Relaxed structures: P63/mmc Zr(10-10) on Pmn21 Ag3PS4(110)

4 cells of Zr(10-10) on 1 of Ag3PS4(110), with [1-210] along [001]; the film is strained by +0.2% and −0.8% in the plane and +0.2% along its normal. The learned potential PET-MAD placed the film on the substrate, for up to three pairs of terminations. DFT then relaxed up to 6 Å on each side of the interface, with the rest of the substrate held and the rest of the film rigid, and the same atoms of each slab alone.

The interface (30 Ag, 10 P, 40 S and 40 Zr atoms), relaxed in r2SCAN+rVV10:
120
Lattice="6.4887 0 0 0 10.2028 0 0 0 50.4" pbc="T T F"
S 2.796 2.796 6.531
S 5.881 5.704 7.035
Ag 0.504 3.482 7.128
Ag 3.563 4.923 7.537
S 2.809 9.901 7.558
S 5.54 1.504 7.846
P 3.485 1.573 8.019
Ag 0.564 9.786 8.541
P 0.024 6.141 8.927
S 2.07 6.284 8.986
S 5.683 7.964 9.426
Ag 3.175 8.554 9.587
S 2.875 2.144 9.936
Ag 0.364 2.407 9.912
S 5.83 4.733 10.279
Ag 3.256 4.637 10.561
Ag 6.468 8.892 11.624
Ag 3.581 0.639 11.985
S 6.021 1.161 12.029
S 2.545 8.57 11.979
Ag 0.337 5.295 12.476
S 2.776 5.39 12.992
S 5.451 7.331 13.345
P 3.411 7.319 13.358
P 0.167 1.714 13.914
S 2.207 1.702 13.927
S 6.021 3.643 14.28
Ag 3.581 3.738 14.796
S 2.776 7.871 15.242
S 5.789 0.463 15.293
Ag 0.337 8.394 15.287
Ag 3.223 0.141 15.648
Ag 6.468 4.287 16.701
S 2.545 3.965 17.056
Ag 3.581 6.236 17.062
S 6.021 6.759 17.107
Ag 0.337 0.69 17.553
S 2.776 0.785 18.069
P 3.411 2.714 18.435
S 5.451 2.725 18.422
P 0.167 7.311 18.991
S 2.207 7.3 19.004
S 6.021 9.24 19.357
Ag 3.581 9.335 19.873
S 2.776 3.266 20.319
Ag 0.337 3.789 20.364
S 5.789 6.06 20.37
Ag 3.223 5.738 20.725
Ag 6.468 9.884 21.778
Ag 3.581 1.631 22.139
S 2.545 9.562 22.133
S 6.021 2.154 22.184
Ag 0.337 6.287 22.63
S 2.776 6.382 23.146
P 3.411 8.311 23.512
S 5.451 8.323 23.499
P 0.167 2.706 24.068
S 2.207 2.694 24.081
S 6.021 4.635 24.434
Ag 3.581 4.73 24.95
S 5.789 1.455 25.447
S 2.776 8.864 25.397
Ag 0.337 9.386 25.441
Ag 3.356 1.057 25.52
Ag 6.302 5.501 26.895
Ag 3.854 7.04 27.053
S 2.423 4.992 27.361
S 6.095 8.083 27.445
S 2.508 1.664 27.804
Ag 6.476 1.236 27.951
S 5.238 3.431 28.412
P 3.103 3.446 28.713
S 2.942 8.267 29.222
P 6.004 9.389 29.176
Ag 0.655 4.533 29.571
Ag 3.709 0.536 29.693
Ag 2.853 5.983 30.309
S 6.131 6.651 30.458
Zr 5.755 2.213 30.782
Zr 1.325 8.488 31.028
S 1.423 0.857 31.128
Zr 4.616 8.421 31.233
Zr 2.476 3.139 31.38
S 4.725 4.136 31.918
Zr 0.323 5.384 32.502
Zr 3.388 0.436 32.841
Zr 3.244 5.806 33.107
Zr 6.486 0.427 33.175
Zr 4.849 3.041 34.215
Zr 1.658 8.254 34.44
Zr 1.622 3.169 34.522
Zr 4.914 8.184 34.533
Zr 6.48 5.633 35.612
Zr 3.241 0.534 35.718
Zr 6.465 0.541 35.832
Zr 3.253 5.572 35.798
Zr 3.236 3.053 37.486
Zr 6.481 3.053 37.486
Zr 3.236 8.154 37.486
Zr 6.481 8.154 37.486
Zr 1.614 0.502 38.422
Zr 4.859 0.502 38.422
Zr 1.614 5.604 38.422
Zr 4.859 5.604 38.422
Zr 1.606 3.058 40.28
Zr 4.851 3.058 40.28
Zr 1.606 8.159 40.28
Zr 4.851 8.159 40.28
Zr 3.229 0.507 41.193
Zr 6.473 0.507 41.193
Zr 3.229 5.608 41.193
Zr 6.473 5.608 41.193
Zr 3.223 3.054 42.999
Zr 6.467 3.054 42.999
Zr 3.223 8.156 42.999
Zr 6.467 8.156 42.999
Zr 1.598 0.505 43.892
Zr 4.843 0.505 43.892
Zr 1.598 5.606 43.892
Zr 4.843 5.606 43.892

The slab of Pmn21 Ag3PS4(110) alone (30 Ag, 10 P and 40 S atoms), relaxed in r2SCAN+rVV10:
80
Lattice="6.4887 0 0 0 10.2028 0 0 0 38.4" pbc="T T F"
S 2.796 2.796 7.018
S 5.881 5.704 7.522
Ag 0.504 3.482 7.616
Ag 3.563 4.923 8.025
S 2.809 9.901 8.046
S 5.54 1.504 8.334
P 3.485 1.573 8.507
Ag 0.564 9.786 9.028
P 0.024 6.141 9.415
S 2.07 6.284 9.473
S 5.683 7.964 9.914
Ag 3.175 8.554 10.075
S 2.875 2.144 10.423
Ag 0.364 2.407 10.4
S 5.83 4.733 10.766
Ag 3.256 4.637 11.049
Ag 6.468 8.892 12.111
Ag 3.581 0.639 12.473
S 6.021 1.161 12.517
S 2.545 8.57 12.466
Ag 0.337 5.295 12.963
S 2.776 5.39 13.479
P 3.411 7.319 13.845
S 5.451 7.331 13.832
P 0.167 1.714 14.401
S 2.207 1.702 14.414
S 6.021 3.643 14.768
Ag 3.581 3.738 15.283
S 2.776 7.871 15.73
S 5.789 0.463 15.78
Ag 0.337 8.394 15.774
Ag 3.223 0.141 16.135
Ag 6.468 4.287 17.188
S 2.545 3.965 17.544
Ag 3.581 6.236 17.55
S 6.021 6.759 17.594
Ag 0.337 0.69 18.041
S 2.776 0.785 18.556
P 3.411 2.714 18.923
S 5.451 2.725 18.91
P 0.167 7.311 19.478
S 2.207 7.3 19.491
S 6.021 9.24 19.845
Ag 3.581 9.335 20.36
S 2.776 3.266 20.807
Ag 0.337 3.789 20.851
S 5.789 6.06 20.857
Ag 3.223 5.738 21.212
Ag 6.468 9.884 22.266
Ag 3.581 1.631 22.627
S 2.545 9.562 22.621
S 6.021 2.154 22.671
Ag 0.337 6.287 23.118
S 2.776 6.382 23.633
P 3.411 8.311 24
S 5.451 8.323 23.987
P 0.167 2.706 24.555
S 2.207 2.694 24.568
S 6.021 4.635 24.922
Ag 3.581 4.73 25.438
S 5.789 1.455 25.935
S 2.776 8.864 25.884
Ag 0.337 9.386 25.929
Ag 3.269 1.101 26.235
Ag 0.068 5.341 27.348
S 2.623 5.302 27.651
Ag 3.631 7.66 28.009
S 6.136 7.848 27.953
Ag 6.468 1.464 28.313
S 2.485 2.058 28.448
S 5.352 3.726 28.931
P 3.305 3.877 28.99
Ag 3.8 0.225 29.383
P 0.235 8.437 29.875
S 2.303 8.509 30.06
S 6.058 0.114 30.333
Ag 0.382 5.069 30.366
Ag 3.744 6.548 30.769
S 2.683 4.294 30.889
S 6.054 7.194 31.358

The strained slab of P63/mmc Zr(10-10) alone (40 Zr atoms), relaxed in r2SCAN+rVV10:
40
Lattice="6.4887 0 0 0 10.2028 0 0 0 25.6" pbc="T T F"
Zr 3.2 3.063 6.845
Zr 6.4 3.064 6.848
Zr 3.168 8.163 6.842
Zr 6.451 8.168 6.854
Zr 1.554 0.528 7.723
Zr 4.8 0.51 7.72
Zr 1.554 5.614 7.722
Zr 4.803 5.627 7.721
Zr 1.572 3.077 9.554
Zr 4.819 3.074 9.558
Zr 1.565 8.178 9.56
Zr 4.806 8.176 9.555
Zr 3.188 0.527 10.497
Zr 6.432 0.525 10.499
Zr 3.188 5.626 10.495
Zr 6.432 5.628 10.501
Zr 3.192 3.073 12.353
Zr 6.437 3.073 12.353
Zr 3.192 8.175 12.353
Zr 6.437 8.175 12.353
Zr 1.57 0.522 13.29
Zr 4.815 0.522 13.29
Zr 1.57 5.624 13.29
Zr 4.815 5.624 13.29
Zr 1.562 3.078 15.147
Zr 4.807 3.078 15.147
Zr 1.562 8.179 15.147
Zr 4.807 8.179 15.147
Zr 3.185 0.527 16.06
Zr 6.429 0.527 16.06
Zr 3.185 5.629 16.06
Zr 6.429 5.629 16.06
Zr 3.179 3.075 17.866
Zr 6.423 3.075 17.866
Zr 3.179 8.176 17.866
Zr 6.423 8.176 17.866
Zr 1.554 0.525 18.759
Zr 4.798 0.525 18.759
Zr 1.554 5.627 18.759
Zr 4.798 5.627 18.759
